Relaxed structures from a DFT study of an O vacancy near the interface of Al2O3 on cation-terminated In0.5Ga0.5As(001)

They can include metastable forms and reference structures, such as a clean host or a free molecule. Learned potentials proposed many of the starting structures, and made any amorphous part.

A periodic cell (Al116As96Ga56H4In56O195, charge +2), relaxed in HSE06:
523
Lattice="11.849 11.7451 0 -11.849 11.7451 0 0.4268 0.5867 31.418" pbc="T T T"
In -5.382 5.616 0.013
O -3.982 10.546 0.116
O 7.89 10.589 0.138
In -11.395 11.832 0.087
In 0.528 11.824 0.134
Ga -2.774 14.875 0.085
In -5.347 17.421 0.054
Ga -2.776 3.151 0.161
Ga 2.635 3.376 0.259
In -0.447 6.631 0.29
Ga 2.698 15.038 0.257
In -0.467 18.356 0.275
In -5.729 11.726 0.485
In 6.144 11.787 0.471
Ga -8.918 9.122 0.77
Ga 2.934 9.144 0.895
Ga -2.899 9.255 0.893
Ga 8.978 9.272 0.867
As 4.389 4.766 1.541
As 4.398 16.466 1.536
As -4.221 13.523 1.628
As -1.588 4.732 1.685
As 7.645 13.532 1.687
As -1.592 16.44 1.659
As -4.339 7.435 1.755
As -10.161 13.415 1.807
As -4.299 19.208 1.78
As 1.555 19.192 1.781
As 1.54 7.456 1.851
As -1.3 10.759 1.89
As 10.562 10.759 1.907
As 1.715 13.409 1.854
As -7.443 10.567 2.001
As 4.447 10.619 2.031
In 0.063 3.214 3.126
In -5.919 15.002 3.069
In 0.055 14.955 3.121
In 5.941 14.998 3.103
Ga 3.112 6.084 3.229
Ga -2.833 12.103 3.227
Ga 3.099 17.821 3.193
Ga -2.963 6.071 3.274
In -5.853 8.94 3.3
In 6.019 8.958 3.309
In 0.091 9.109 3.336
Ga 9.035 12.098 3.253
Ga -2.946 17.803 3.269
In 0.116 20.835 3.308
Ga -8.847 12.081 3.384
Ga 3.029 12.08 3.428
As 1.696 4.621 4.645
As -4.213 10.524 4.622
As 7.653 10.528 4.645
As 1.693 16.366 4.632
As -1.521 1.842 4.719
As -4.319 4.617 4.71
As -1.546 7.576 4.688
As -7.378 13.531 4.701
As 4.479 13.543 4.738
As -1.533 13.578 4.706
As -4.322 16.351 4.691
As -1.523 19.31 4.676
As 4.337 19.322 4.739
As 4.352 7.598 4.751
As -10.154 10.533 4.789
As 1.694 10.536 4.808
In 0.107 6.122 6.119
Ga 8.984 9.064 6.148
In -5.805 11.987 6.125
In 6.057 11.987 6.143
In 0.114 17.863 6.122
In 0.056 0.304 6.157
Ga -2.907 3.223 6.205
Ga 3.053 3.204 6.168
In -5.863 6.129 6.176
In 5.993 6.123 6.168
Ga -8.808 9.077 6.242
Ga -2.884 9.075 6.151
In 0.048 12.056 6.16
Ga -2.915 14.962 6.196
Ga 3.049 14.962 6.176
Ga 3.043 9.078 6.255
As 1.682 1.74 7.628
As -1.503 4.69 7.623
As 4.403 4.669 7.642
As -4.261 7.62 7.62
As 7.598 7.612 7.614
As 10.331 10.549 7.614
As -7.408 10.558 7.638
As -1.527 10.552 7.614
As 4.443 10.561 7.646
As -4.25 13.457 7.643
As 1.676 13.492 7.629
As -1.506 16.428 7.616
As 4.4 16.421 7.649
As 1.663 19.334 7.647
As 1.659 7.587 7.65
As 7.608 13.463 7.652
In 0.08 3.206 9.097
Ga 3.044 6.132 9.106
Ga -2.869 6.16 9.08
In -5.842 9.078 9.115
In 0.057 9.079 9.087
In 6.014 9.073 9.109
Ga -8.798 12.019 9.095
Ga -2.875 12.001 9.111
Ga 3.05 12.026 9.093
Ga 8.983 12 9.111
In -5.842 14.946 9.099
In 0.076 14.953 9.1
In 6.009 14.952 9.098
Ga -2.866 17.9 9.079
Ga 3.044 17.884 9.109
In 0.062 20.824 9.088
As -4.232 4.696 10.545
As -10.19 10.55 10.542
As 1.658 10.553 10.537
As -4.231 16.435 10.545
As 1.66 4.693 10.565
As -1.508 7.6 10.574
As 4.425 7.583 10.569
As -4.237 10.531 10.579
As 7.617 10.53 10.573
As -7.439 13.489 10.568
As -1.5 13.47 10.575
As 4.412 13.496 10.563
As 10.353 13.471 10.575
As 1.66 16.443 10.563
As -1.506 19.344 10.571
As 4.424 19.329 10.573
Ga -2.858 3.236 12.005
Ga 3.031 3.228 12.002
Ga -2.886 9.042 12.038
Ga 8.967 9.044 12.034
Ga 3.01 9.054 11.968
In -5.802 12.048 12.019
In 6.053 12.054 12.008
Ga -2.857 14.979 12.01
Ga 3.039 14.983 11.997
Ga 3.007 20.794 11.973
In 6.051 6.148 12.058
In -5.797 6.151 12.063
In 0.092 6.154 12.071
In 0.094 12.006 12.06
In 11.941 12.004 12.062
In 0.096 17.903 12.07
As -7.45 10.515 13.358
As 4.406 10.527 13.351
As 1.655 1.813 13.488
As -1.489 4.658 13.532
As 4.423 4.664 13.477
As 1.67 7.65 13.54
As -1.524 10.498 13.49
As 10.322 10.501 13.494
As -4.221 13.554 13.483
As 1.665 13.564 13.475
As 7.627 13.559 13.477
As -1.48 16.404 13.529
As 4.425 16.414 13.482
As 1.669 19.392 13.546
As -4.196 7.585 13.58
As -4.195 19.329 13.57
Ga -8.773 12.014 14.762
Ga 3.093 12.035 14.756
Ga 3.061 6.129 14.923
In -5.865 9.138 14.882
In 5.994 9.149 14.868
Ga -2.855 12.04 14.884
Ga 8.989 12.048 14.885
Ga 3.067 17.878 14.933
In -0.028 9.01 15.041
In -5.871 14.949 14.984
In 5.989 14.959 14.986
In -0.029 20.756 15.043
In 0.075 3.228 15.075
Ga -2.821 6.071 15.067
In 0.101 14.985 15.065
Ga -2.819 17.816 15.055
As -10.242 10.702 16.224
As 1.619 10.715 16.199
As -4.401 10.769 16.296
As 7.446 10.778 16.296
As -7.332 13.236 16.327
As 4.527 13.257 16.339
As 4.511 7.578 16.359
As 4.506 19.319 16.385
As 1.759 4.713 16.467
As -1.459 13.362 16.458
As 10.362 13.361 16.482
As -4.199 16.291 16.509
As 7.645 16.298 16.53
As 1.78 16.455 16.482
As -1.442 7.451 16.663
As -1.453 19.202 16.66
Ga 2.922 9.072 17.398
Ga 2.906 20.802 17.427
Ga -3.096 9.099 17.459
Ga 8.76 9.124 17.471
Ga -8.787 14.666 17.607
Ga 3.113 14.696 17.655
In -5.445 6.437 17.809
In -5.417 18.206 17.759
In 0.411 0.511 17.983
In 0.467 12.305 17.951
Ga -2.954 14.583 17.971
Ga 8.866 14.587 18.003
O 1.558 8.018 18.154
O 1.548 19.741 18.173
In 0.517 6.208 18.278
In -5.75 12.16 18.261
In 6.092 12.165 18.266
In 0.491 17.949 18.26
O -4.471 8.157 18.372
O 7.384 8.175 18.372
O 1.626 2.126 18.579
O 1.68 13.892 18.618
O -3.97 13.246 18.898
O 7.826 13.278 18.941
O -7.52 15.104 18.926
H -2.214 3.713 19.039
O 4.352 15.139 19.003
H -2.185 15.466 18.996
O -8.999 10.004 19.11
O 2.86 10.041 19.086
O -3.067 10.139 19.09
O 8.768 10.173 19.099
O 3.383 6.057 19.506
Al 1.411 9.008 19.579
O -7.483 12.459 19.609
O 4.374 12.49 19.627
O 3.429 17.857 19.626
Al 1.384 20.701 19.62
O 0.771 4.637 19.746
Al -4.609 9.3 19.72
Al 7.238 9.322 19.724
O -6.08 10.283 19.69
O 5.755 10.289 19.659
O 0.772 16.399 19.744
Al 4.583 4.87 19.755
O -0.286 9.339 19.848
O -5.769 17.596 19.76
O 6.103 17.603 19.828
O -0.129 11.749 19.857
O 11.629 11.802 19.904
Al 4.598 16.639 19.855
O -0.302 21.122 19.851
Al 1.175 2.967 20.057
Al -1.607 10.623 20.058
Al 10.205 10.647 20.102
Al -7.781 10.8 20.147
Al 4.077 10.824 20.14
Al 1.234 14.75 20.091
O -0.013 6.961 20.465
Al -7.454 14.03 20.529
O 0.013 18.761 20.456
Al 4.402 14.043 20.604
Al -3.759 13.249 20.707
O -0.36 2.524 20.821
Al 8.025 13.263 20.751
O -5.53 13.99 20.831
O -0.293 14.226 20.831
O 2.318 8.345 20.949
O 6.299 14.019 20.947
Al 3.141 6.835 20.994
O -2.212 12.204 21.027
O 2.307 20.119 21.012
O 2.633 2.959 21.067
O 9.576 12.26 21.105
O 2.664 14.775 21.136
Al 3.178 18.638 21.122
Al 0.527 5.52 21.226
O -4.617 8.234 21.186
O 7.217 8.244 21.168
Al 0.557 17.316 21.211
Al 6.23 6.751 21.318
Al -0.784 8.339 21.32
O -7.052 15.811 21.346
Al -0.804 20.114 21.33
Al -5.629 6.751 21.386
O -2.208 9.543 21.373
O -3.16 14.847 21.435
O -2.231 21.29 21.39
Al -0.29 12.534 21.503
O 8.591 14.879 21.524
O 4.808 15.855 21.464
Al 11.428 12.593 21.572
Al -5.067 15.513 21.746
O 3.229 10.646 21.809
O -8.629 10.687 21.814
Al -1.524 3.307 21.933
O 7.359 11.982 21.933
Al -1.438 15.041 21.937
Al 6.76 15.488 21.946
O 2.185 5.679 22.006
O 4.595 6.93 21.99
O -4.411 12.079 22.006
O 2.165 17.457 22.031
O 4.634 18.792 22.095
O -0.829 4.923 22.206
O -7.521 13.05 22.179
O 4.343 12.996 22.183
O -0.791 16.681 22.169
O -10.603 12.708 22.35
O -4.808 17.226 22.256
Al 3.124 4.077 22.424
Al -3.324 8.563 22.428
O 1.321 12.724 22.363
O 7.016 17.248 22.382
O -1.906 7.408 22.48
O 0.386 9 22.533
Al 2.2 9.261 22.468
Al 3.166 15.955 22.496
O -1.919 19.138 22.456
Al -3.325 20.306 22.461
O 0.341 20.835 22.535
Al 2.159 21.068 22.504
Al 6.016 12.896 22.621
Al -5.842 12.984 22.58
Al -2.722 11.459 22.692
Al 8.982 11.524 22.794
Al 2.929 12.145 22.801
Al -8.965 12.186 22.779
O -0.844 11.414 22.89
O 10.858 11.487 23.009
O -5.152 14.6 23.221
O -0.837 2.375 23.273
O -0.712 14.234 23.346
O 6.536 14.507 23.418
Al -1.466 17.761 23.431
Al -1.478 6.025 23.459
O 1.63 3.742 23.576
O 2.922 8.11 23.632
O -3.208 9.975 23.598
O 8.556 9.967 23.636
O 4.189 4.724 23.726
O 1.773 15.53 23.694
O 2.834 19.942 23.712
Al 0.996 2.076 23.757
Al 3.802 6.548 23.771
Al -0.009 10.194 23.783
Al 1.113 13.857 23.782
O 4.268 16.714 23.801
O -4.229 19.414 23.794
Al -0.072 22.006 23.806
O -4.1 7.737 23.896
O -2.706 12.849 23.87
Al -4.374 17.687 23.928
Al -4.377 6.019 24.033
O 8.839 12.93 23.964
O 1.788 10.309 24.083
Al 3.903 18.529 24.066
O 1.742 22.186 24.062
O -2.791 5.159 24.239
Al -4.178 13.58 24.208
O -2.774 16.855 24.185
O -9.08 13.103 24.331
O -0.019 6.339 24.422
O 6.178 12.23 24.382
O -5.577 12.517 24.382
O 2.844 12.99 24.37
O -0.051 18.104 24.439
Al 7.342 13.531 24.636
Al 1.223 5.067 24.703
O 5.211 6.781 24.791
Al 1.26 16.896 24.775
Al 10.317 13.434 24.895
Al -1.403 13.479 24.933
O -6.702 7.451 25.038
Al -3.092 8.859 24.979
Al 8.182 8.934 25.061
Al 2.43 8.976 25.091
Al 2.359 20.894 25.131
O 0.238 1.433 25.219
O 2.637 5.934 25.244
O -0.933 9.526 25.172
O 0.33 13.196 25.242
Al 5.148 16.215 25.229
Al -6.713 16.577 25.242
O -4.959 16.615 25.2
O 6.858 16.637 25.231
O -0.848 21.316 25.225
O 6.358 9.53 25.349
O 2.652 17.767 25.378
O -2.372 19.305 25.521
O -2.189 7.424 25.567
Al -3.251 4.141 25.724
Al -0.336 7.664 25.719
Al -3.295 15.895 25.713
Al -0.456 19.513 25.668
O -1.58 3.357 25.8
Al 6.103 11.208 25.836
O -4.08 14.216 25.838
Al 5.394 8.163 25.883
Al 3.733 13.12 25.892
Al -8.343 13.279 25.894
O 4.726 14.643 25.947
O -1.63 15.068 25.882
Al -5.784 13.114 26.041
O -6.967 14.687 26.018
O 7.846 14.297 26.09
O 1.254 8.337 26.209
O 3.732 8.757 26.23
O 1.203 20.076 26.178
O 1.053 4.293 26.292
O 9.758 12.244 26.267
O -2.074 12.273 26.328
O 1.055 16.072 26.344
O -8.311 9.194 26.399
Al -6.701 8.332 26.548
O -3.265 9.655 26.548
O 4.59 11.716 26.546
O -7.182 12.184 26.581
O 8.576 9.693 26.667
Al -1.543 10.539 26.684
Al 10.271 10.496 26.698
Al 0.797 12.769 26.846
O 4.642 16.986 26.847
Al 0.643 1.045 26.854
O 4.547 5.347 26.912
Al 2.617 5.13 26.983
O 0.272 11.146 27.022
O -0.705 18.325 27.048
Al -2.465 18.427 27.037
Al -0.404 3.685 27.111
O -0.612 6.508 27.095
Al -2.37 6.582 27.111
O -5.108 7.37 27.072
O 6.548 7.509 27.093
O 2.443 13.198 27.137
O -9.561 13.275 27.145
Al -0.385 15.395 27.138
Al 2.675 16.891 27.064
O 0.215 22.909 27.09
O 6.962 12.05 27.177
O -3.167 16.847 27.216
O -3.056 4.998 27.295
O -4.914 12.472 27.435
Al 8.478 12.989 27.367
Al -3.271 13.111 27.455
Al 2.449 19.921 27.548
Al 2.64 8.105 27.611
Al 4.897 15.32 27.724
Al -6.997 15.465 27.824
O -0.336 2.088 27.888
Al -4.171 8.763 27.882
O -0.251 13.775 27.886
O 1.964 6.464 27.979
Al 7.612 8.854 28.016
O -5.91 9.474 27.999
Al 5.779 17.925 28.006
O 1.927 18.241 28.044
O 4.254 19.285 28.041
O 3.08 3.81 28.127
Al 5.602 6.384 28.158
O -1.066 9.508 28.192
O 3.161 15.545 28.198
O -1.077 21.204 28.227
O 4.184 7.576 28.433
O 6.023 9.768 28.42
Al 5.431 12.006 28.364
Al -6.484 12.222 28.418
O -3.112 14.559 28.436
O 6.351 16.237 28.435
O -3.008 19.217 28.445
Al 0.332 6.202 28.522
O -2.908 7.461 28.461
O 4.926 13.761 28.464
O -5.597 16.431 28.514
Al 0.25 17.949 28.456
Al 0.398 10.375 28.582
O 8.874 14.354 28.569
O -0.068 4.499 28.714
O 1.976 9.504 28.689
O -6.977 13.941 28.669
Al -3.845 16.08 28.732
O -0.071 16.23 28.714
O 1.855 21.259 28.728
Al 0.282 22.188 28.671
O 9.236 12.012 28.809
Al -8.824 13.737 28.773
Al 3.112 13.657 28.779
Al 8.078 15.896 28.755
O -2.582 12.169 28.939
O -8.191 11.913 29.071
O 3.715 11.858 29.16
Al 10.486 13.211 29.242
Al -6.677 8.472 29.275
Al -1.102 13.062 29.308
Al -1.868 8.513 29.447
Al 5.21 8.602 29.44
O -3.512 9.537 29.359
O 8.388 9.483 29.521
Al -1.894 20.206 29.463
O -5.777 7.004 29.687
O -0.343 7.264 29.68
Al -8.854 10.476 29.694
O 0.009 11.696 29.729
O -0.465 18.902 29.684
O 6.208 7.166 29.761
Al 3.02 10.448 29.798
Al 8.083 11.147 29.805
Al -3.774 11.179 29.789
O 11.711 11.812 29.75
O 6.533 12.013 29.845
O 1.699 2.162 29.942
O -5.436 11.815 29.864
O 1.73 13.85 29.916
Al 0.602 3.542 30.08
Al 0.669 15.27 30.053
O -7.677 9.327 30.406
O -3.536 4.73 30.452
O -3.53 16.541 30.453
O -0.995 2.708 30.598
O 4.186 9.368 30.607
O -0.932 14.398 30.568
H -7.766 15.142 30.648
H 4.145 14.952 30.691
O 1.448 4.692 31.087
O 1.53 16.371 31.085
O -1.478 8.806 31.159
O -9.668 10.789 31.211
O -1.413 20.557 31.171
O 2.152 10.741 31.286
